Relaxed surfaces of SrHfO3 (Pnma)

Miller indices refer to the conventional cell with roughly a = 5.8 Å, b = 8.2 Å, c = 5.8 Å. A slab's termination, or an adsorbate's site, needn't be the most stable one. Unless it was free, the lattice is the bulk crystal's, which may come from another functional.

A (010) slab (8 Hf, 24 O and 8 Sr atoms), relaxed in r2SCAN+rVV10 with the first 14 atoms held:
40
Lattice="5.7524 0 0 0 5.7801 0 0 0 29.9467" pbc="T T F"
O 1.245 1.252 13.509
O 1.631 4.142 13.509
Hf 2.876 0 13.807
Hf 0 2.89 13.807
O 4.121 1.639 14.105
O 4.508 4.529 14.105
Sr 5.721 0.155 15.842
O 0.402 2.802 15.842
Sr 2.908 3.045 15.842
O 2.474 5.692 15.842
O 4.121 1.639 17.58
O 4.508 4.529 17.58
Hf 2.876 0 17.878
Hf 0 2.89 17.878
O 0.348 2.743 7.695
O 2.528 5.633 7.695
Sr 0.111 0.219 7.843
Sr 2.765 3.109 7.843
O 4.041 1.725 9.469
O 4.588 4.615 9.469
Hf 2.891 0.023 9.695
Hf 5.737 2.913 9.695
O 1.179 1.188 9.97
O 1.697 4.078 9.97
O 3.256 0.088 11.769
Sr 2.852 2.733 11.789
O 5.372 2.978 11.769
Sr 0.024 5.623 11.789
O 1.245 1.248 18.189
O 1.631 4.138 18.189
O 3.259 0.024 19.923
O 5.369 2.914 19.923
Sr 2.823 2.814 20.04
Sr 0.053 5.704 20.04
O 1.409 1.396 21.664
O 1.467 4.286 21.664
Hf 5.696 2.864 21.858
Hf 2.933 5.754 21.858
O 4.278 1.459 22.136
O 4.35 4.349 22.136

A (001) slab (8 Hf, 24 O and 8 Sr atoms), relaxed in r2SCAN+rVV10:
40
Lattice="5.7801 0 0 0 8.1421 0 0 0 26.5182" pbc="T T F"
O 3.93 4.119 8.027
O 3.93 8.095 8.027
O 0.233 2.036 8.584
Sr 2.788 2.036 8.694
Sr 2.775 6.107 8.884
Hf 5.58 0.045 9.013
Hf 5.58 4.026 9.013
O 0.185 6.107 9.01
O 1.712 0.164 10.116
O 1.712 3.907 10.116
O 4.688 0.231 10.734
O 4.688 3.84 10.734
O 3.08 6.107 11.435
Hf 2.864 4.082 11.785
Hf 2.864 8.131 11.785
Sr 0.189 2.036 11.879
Sr 5.656 6.107 11.855
O 2.833 2.036 12.146
O 1.257 4.341 13.034
O 1.257 7.872 13.034
O 4.147 4.341 13.484
O 4.147 7.872 13.484
O 5.723 2.036 14.372
Sr 3.079 2.036 14.639
Hf 5.754 4.082 14.733
Sr 2.766 6.107 14.663
Hf 5.754 8.131 14.733
O 0.19 6.107 15.083
O 1.798 0.231 15.784
O 1.798 3.84 15.784
O 4.602 0.164 16.403
O 4.602 3.907 16.403
Hf 2.69 0.045 17.505
Hf 2.69 4.026 17.505
O 3.075 6.107 17.508
Sr 5.665 6.107 17.634
Sr 5.678 2.036 17.824
O 3.123 2.036 17.934
O 1.04 4.119 18.492
O 1.04 8.095 18.492

A (101) slab (12 Hf, 36 O and 12 Sr atoms), relaxed in r2SCAN+rVV10 with the first 20 atoms held:
60
Lattice="8.1421 0 0 0 8.1547 0 0 0 26.0727" pbc="T T F"
O 2.036 1.769 11.777
O 6.107 5.721 11.902
O 4.369 8.106 11.851
O 7.844 8.106 11.851
Hf 0 1.99 12.125
Hf 4.071 1.99 12.125
Hf 0 6.067 12.125
Hf 4.071 6.067 12.125
O 2.036 6.413 12.347
O 0.298 4.027 12.398
O 3.773 4.027 12.398
O 6.107 2.21 12.472
Sr 6.107 0.029 14.031
Sr 6.107 4.151 14.076
O 0.298 1.706 14.163
O 3.773 1.706 14.163
O 4.369 6.331 14.164
O 7.844 6.331 14.164
Sr 2.036 3.886 14.25
Sr 2.036 8.008 14.295
O 2.036 6.116 7.734
O 6.107 1.859 7.881
O 4.141 4.038 7.918
O 8.072 4.038 7.918
Hf 0.061 6.055 8.131
Hf 4.01 6.055 8.131
Hf 4.099 2.023 8.156
Hf 8.115 2.023 8.156
O 2.036 2.026 8.349
O 6.107 6.145 8.283
O 0.054 8.116 8.367
O 4.017 8.116 8.367
Sr 6.107 4.12 9.85
Sr 6.107 8.153 9.896
Sr 2.036 8.052 10.023
O 4.352 2.282 10.084
O 7.861 2.282 10.084
Sr 2.036 3.911 10.085
O 0.303 5.823 10.068
O 3.768 5.823 10.068
O 2.036 5.764 15.931
O 6.107 1.594 15.978
O 4.43 4.018 15.999
O 7.783 4.018 15.999
Hf 0.013 1.976 16.235
Hf 4.058 1.976 16.235
Hf 4.094 6.057 16.245
Hf 8.119 6.057 16.245
O 2.036 2.395 16.397
O 0.364 8.09 16.435
O 3.708 8.09 16.435
O 6.107 6.356 16.593
Sr 6.107 3.999 18.024
Sr 6.107 0.235 18.059
O 4.402 2.121 18.237
O 7.811 2.121 18.237
Sr 2.036 4.086 18.153
Sr 2.036 7.764 18.183
O 0.341 5.861 18.253
O 3.73 5.861 18.253

A (100) slab (8 Hf, 24 O and 8 Sr atoms), relaxed in r2SCAN+rVV10:
40
Lattice="5.7524 0 0 0 8.1421 0 0 0 26.5733" pbc="T T F"
O 3.93 4.124 8.02
O 3.93 8.089 8.02
Sr 2.85 2.036 8.728
O 0.36 6.107 8.736
O 0.016 2.036 8.931
Hf 5.571 4.121 9.024
Sr 2.814 6.107 8.961
Hf 5.571 8.092 9.024
O 1.728 0.165 10.105
O 1.728 3.906 10.105
O 4.654 4.297 10.739
O 4.654 7.916 10.739
Sr 0.021 2.036 11.738
Hf 2.832 4.076 11.801
O 2.57 6.107 11.797
Hf 2.832 8.137 11.801
O 3.24 2.036 11.883
Sr 5.747 6.107 12.101
O 1.234 0.25 13.056
O 1.234 3.821 13.056
O 4.11 4.321 13.517
O 4.11 7.892 13.517
Sr 2.871 2.036 14.472
O 0.364 6.107 14.69
Hf 5.709 0.005 14.772
O 5.446 2.036 14.777
Hf 5.709 4.066 14.772
Sr 2.897 6.107 14.836
O 1.778 0.226 15.834
O 1.778 3.845 15.834
O 4.605 4.236 16.469
O 4.605 7.977 16.469
Hf 2.695 0.05 17.549
Hf 2.695 4.021 17.549
Sr 5.69 2.036 17.613
O 2.892 6.107 17.642
O 3.236 2.036 17.837
Sr 5.726 6.107 17.845
O 1.054 0.053 18.553
O 1.054 4.018 18.553
